Relaxed structures: F-43m NbRuSb(100) on P4/nmm LaOF(001)

4 cells of NbRuSb(100) on 5 of LaOF(001), with [011] along [120]; the film is strained by +4.3% and +4.3% in the plane and −3.2% along its normal. The learned potential PET-MAD placed the film on the substrate, for up to three pairs of terminations. DFT then relaxed up to 6 Å on each side of the interface, with the rest of the substrate held and the rest of the film rigid, and the same atoms of each slab alone.

The interface (40 F, 40 La, 32 Nb, 40 O, 32 Ru and 32 Sb atoms), relaxed in r2SCAN+rVV10:
216
Lattice="4.0587 8.1174 0 -8.1174 4.0587 0 0 0 60.48" pbc="T T F"
F -8.092 4.056 6.874
F -4.033 4.056 6.874
F 0.025 4.056 6.874
F -4.033 8.115 6.874
F 0.025 8.115 6.874
La -0.001 2.022 8.23
La -4.06 6.081 8.23
La -0.001 6.081 8.23
La -4.06 10.14 8.23
La -0.001 10.14 8.23
O -2.03 2.029 9.384
O -6.089 6.087 9.384
O -2.03 6.087 9.384
O 2.029 6.087 9.384
O -2.03 10.146 9.384
O -0.001 0.001 9.625
O -4.059 4.059 9.625
O -0.001 4.06 9.625
O -4.059 8.118 9.625
O -0.001 8.118 9.625
La -6.094 4.058 10.764
La -2.035 4.058 10.764
La 2.024 4.058 10.764
La -2.035 8.117 10.764
La 2.024 8.117 10.764
F 0 0 12.425
F -2.029 2.029 12.425
F -4.059 4.059 12.425
F 0 4.059 12.425
F -6.088 6.088 12.425
F -2.029 6.088 12.425
F 2.029 6.088 12.425
F -4.059 8.117 12.425
F 0 8.117 12.425
F -2.029 10.147 12.425
La -4.059 2.029 14.069
La 0 2.029 14.069
La -4.059 6.088 14.069
La 0 6.088 14.069
La -4.059 10.147 14.069
O 0 0 15.323
O -2.029 2.029 15.323
O -4.059 4.059 15.323
O 0 4.059 15.323
O -6.088 6.088 15.323
O -2.029 6.088 15.323
O 2.029 6.088 15.323
O -4.059 8.117 15.323
O 0 8.117 15.323
O -2.029 10.147 15.323
La -6.088 4.059 16.578
La -2.029 4.059 16.578
La 2.029 4.059 16.578
La -2.029 8.117 16.578
La 2.029 8.117 16.578
F 0 0 18.222
F -2.029 2.029 18.222
F -4.059 4.059 18.222
F 0 4.059 18.222
F -6.088 6.088 18.222
F -2.029 6.088 18.222
F 2.029 6.088 18.222
F -4.059 8.117 18.222
F 0 8.117 18.222
F -2.029 10.147 18.222
La -4.059 2.029 19.866
La 0 2.029 19.866
La -4.059 6.088 19.866
La 0 6.088 19.866
La -4.059 10.147 19.866
O 0 0 21.12
O -2.029 2.029 21.12
O -4.059 4.059 21.12
O 0 4.059 21.12
O -6.088 6.088 21.12
O -2.029 6.088 21.12
O 2.029 6.088 21.12
O -4.059 8.117 21.12
O 0 8.117 21.12
O -2.029 10.147 21.12
La -6.088 4.059 22.375
La -2.029 4.059 22.375
La 2.029 4.059 22.375
La -2.029 8.117 22.375
La 2.029 8.117 22.375
F 0 0 24.019
F -2.029 2.029 24.019
F -4.059 4.059 24.019
F 0 4.059 24.019
F -6.088 6.088 24.019
F -2.029 6.088 24.019
F 2.029 6.088 24.019
F -4.059 8.117 24.019
F 0 8.117 24.019
F -2.029 10.147 24.019
La -0.014 2.012 25.613
La 0.028 6.119 25.626
La -4.032 6.068 25.664
La -4.042 10.132 25.728
La -0.048 10.148 25.717
O 0.003 4.094 26.783
O -6.067 6.076 26.794
O -0.007 0.007 26.874
O -2.075 1.985 26.878
O -2 6.056 26.893
O 0.002 8.095 26.922
O -4.067 4.062 27.034
O 2.046 6.123 27
O -4.027 8.085 26.996
O -2.044 10.149 27.028
La -1.948 3.998 28.094
La 1.955 3.994 28.087
La -6.184 4.188 28.2
La -1.976 8.033 28.186
La 2.073 8.156 28.205
F 0.035 2.259 28.76
F 0.083 9.002 29.544
F -4.136 11.193 29.554
F -2.093 5.754 29.74
F -5.593 6.278 29.678
Ru -0.006 3.747 30.539
Ru -2.005 10.044 30.635
Sb 1.013 6.056 31.491
Sb -4.836 4.078 31.614
Nb -6.2 7.028 31.624
Sb -3.24 7.882 31.627
Sb -1.213 1.677 31.654
Nb -1.921 4.926 31.739
Nb -0.116 9.001 31.712
Nb -3.928 10.983 31.692
Ru -7.093 4.911 33.092
Ru -1.066 6.961 33.119
Ru -5.153 9.069 33.141
Ru -3.05 2.887 33.224
Nb -1.027 1.896 34.604
Nb -5.096 3.925 34.593
Nb 0.977 5.97 34.568
Sb -6.117 6.979 34.598
Nb -3.091 8.018 34.6
Sb -0.042 8.981 34.644
Sb -4.099 11.064 34.629
Sb -2.075 4.947 34.651
Ru -0.034 3.939 36.088
Ru -4.093 5.969 36.088
Ru 1.995 7.998 36.088
Ru -2.063 10.027 36.088
Sb -1.046 1.91 37.578
Sb -5.105 3.939 37.578
Nb -2.065 4.956 37.578
Sb 0.983 5.969 37.578
Nb -6.123 6.985 37.578
Sb -3.075 7.998 37.578
Nb -0.036 9.014 37.578
Nb -4.094 11.044 37.578
Ru -3.078 2.925 39.066
Ru -7.137 4.954 39.066
Ru -1.049 6.983 39.066
Ru -5.107 9.013 39.066
Nb -1.05 1.912 40.556
Nb -5.109 3.941 40.556
Sb -2.061 4.954 40.556
Nb 0.979 5.97 40.556
Sb -6.119 6.983 40.556
Nb -3.079 8 40.556
Sb -0.031 9.013 40.556
Sb -4.09 11.042 40.556
Ru -0.034 3.939 42.044
Ru -4.093 5.969 42.044
Ru 1.995 7.998 42.044
Ru -2.063 10.027 42.044
Sb -1.046 1.91 43.533
Sb -5.105 3.939 43.533
Nb -2.065 4.956 43.534
Sb 0.983 5.969 43.533
Nb -6.123 6.985 43.534
Sb -3.075 7.998 43.533
Nb -0.036 9.014 43.534
Nb -4.094 11.044 43.534
Ru -3.078 2.925 45.022
Ru -7.137 4.954 45.022
Ru -1.049 6.983 45.022
Ru -5.107 9.013 45.022
Nb -1.05 1.912 46.512
Nb -5.109 3.941 46.512
Sb -2.061 4.954 46.511
Nb 0.979 5.97 46.512
Sb -6.119 6.983 46.511
Nb -3.079 8 46.512
Sb -0.031 9.013 46.511
Sb -4.09 11.042 46.511
Ru -0.034 3.939 48
Ru -4.093 5.969 48
Ru 1.995 7.998 48
Ru -2.063 10.027 48
Sb -1.054 1.901 49.453
Sb -5.103 3.951 49.455
Nb -2.049 4.949 49.504
Sb 0.985 5.98 49.455
Nb -6.142 6.996 49.502
Sb -3.083 7.989 49.453
Nb -0.054 9.025 49.502
Nb -4.078 11.037 49.504
Ru -3.079 2.93 50.955
Ru -7.137 4.958 50.955
Ru -1.049 6.987 50.955
Ru -5.108 9.018 50.955
Nb -1.14 1.734 52.324
Nb -5.02 4.13 52.329
Nb 1.068 6.159 52.329
Nb -3.169 7.822 52.324
Sb -1.863 4.859 52.604
Sb -6.317 7.089 52.599
Sb -0.23 9.118 52.599
Sb -3.893 10.947 52.604
Ru -4.091 5.973 53.569
Ru 1.997 8.002 53.569

The strained slab of F-43m NbRuSb(100) alone (32 Nb, 32 Ru and 32 Sb atoms), relaxed in r2SCAN+rVV10:
96
Lattice="4.0587 8.1174 0 -8.1174 4.0587 0 0 0 38.4" pbc="T T F"
Ru 0.028 3.903 7.753
Ru -2.001 9.991 7.753
Sb -1.089 1.666 8.686
Sb -4.94 4.11 8.686
Sb 1.148 6.14 8.686
Sb -3.118 7.754 8.686
Nb -1.83 4.833 8.922
Nb -6.228 7.033 8.922
Nb -0.14 9.063 8.922
Nb -3.86 10.921 8.922
Ru -3.015 2.887 10.309
Ru -7.074 4.917 10.309
Ru -0.986 6.946 10.309
Ru -5.045 8.975 10.309
Nb -0.99 1.864 11.733
Nb -5.04 3.91 11.733
Nb 1.048 5.94 11.733
Nb -3.019 7.952 11.733
Sb -2.005 4.919 11.802
Sb -6.053 6.943 11.802
Sb 0.035 8.972 11.802
Sb -4.034 11.007 11.802
Ru 0.029 3.901 13.244
Ru -4.029 5.93 13.244
Ru 2.059 7.96 13.244
Ru -2 9.989 13.244
Sb -0.983 1.871 14.733
Sb -5.041 3.901 14.733
Nb -2.002 4.917 14.734
Sb 1.047 5.93 14.733
Nb -6.06 6.947 14.734
Sb -3.012 7.96 14.733
Nb 0.028 8.976 14.734
Nb -4.031 11.005 14.734
Ru -3.015 2.886 16.222
Ru -7.073 4.915 16.222
Ru -0.985 6.945 16.222
Ru -5.044 8.974 16.222
Nb -0.987 1.873 17.712
Nb -5.045 3.902 17.712
Sb -1.997 4.915 17.711
Nb 1.042 5.932 17.712
Sb -6.056 6.945 17.711
Nb -3.016 7.961 17.712
Sb 0.032 8.974 17.711
Sb -4.027 11.004 17.711
Ru 0.029 3.901 19.2
Ru -4.029 5.93 19.2
Ru 2.059 7.96 19.2
Ru -2 9.989 19.2
Sb -0.983 1.871 20.689
Sb -5.041 3.901 20.689
Nb -2.002 4.917 20.689
Sb 1.047 5.93 20.689
Nb -6.06 6.947 20.689
Sb -3.012 7.96 20.689
Nb 0.028 8.976 20.689
Nb -4.031 11.005 20.689
Ru -3.015 2.886 22.177
Ru -7.073 4.915 22.177
Ru -0.985 6.945 22.177
Ru -5.044 8.974 22.177
Nb -0.987 1.873 23.667
Nb -5.045 3.902 23.667
Sb -1.997 4.915 23.667
Nb 1.042 5.932 23.667
Sb -6.056 6.945 23.667
Nb -3.016 7.961 23.667
Sb 0.032 8.974 23.667
Sb -4.027 11.004 23.667
Ru 0.029 3.901 25.155
Ru -4.029 5.93 25.155
Ru 2.059 7.96 25.155
Ru -2 9.989 25.155
Sb -0.991 1.863 26.609
Sb -5.04 3.912 26.61
Sb 1.048 5.942 26.61
Sb -3.02 7.951 26.609
Nb -1.986 4.91 26.659
Nb -6.079 6.958 26.658
Nb 0.009 8.987 26.658
Nb -4.015 10.998 26.659
Ru -3.016 2.891 28.111
Ru -7.073 4.919 28.111
Ru -0.985 6.949 28.111
Ru -5.045 8.979 28.111
Nb -1.077 1.695 29.48
Nb -4.957 4.091 29.485
Nb 1.131 6.12 29.485
Nb -3.106 7.783 29.48
Sb -1.8 4.821 29.759
Sb -6.254 7.05 29.755
Sb -0.166 9.08 29.755
Sb -3.83 10.909 29.759
Ru -4.027 5.935 30.725
Ru 2.06 7.964 30.725
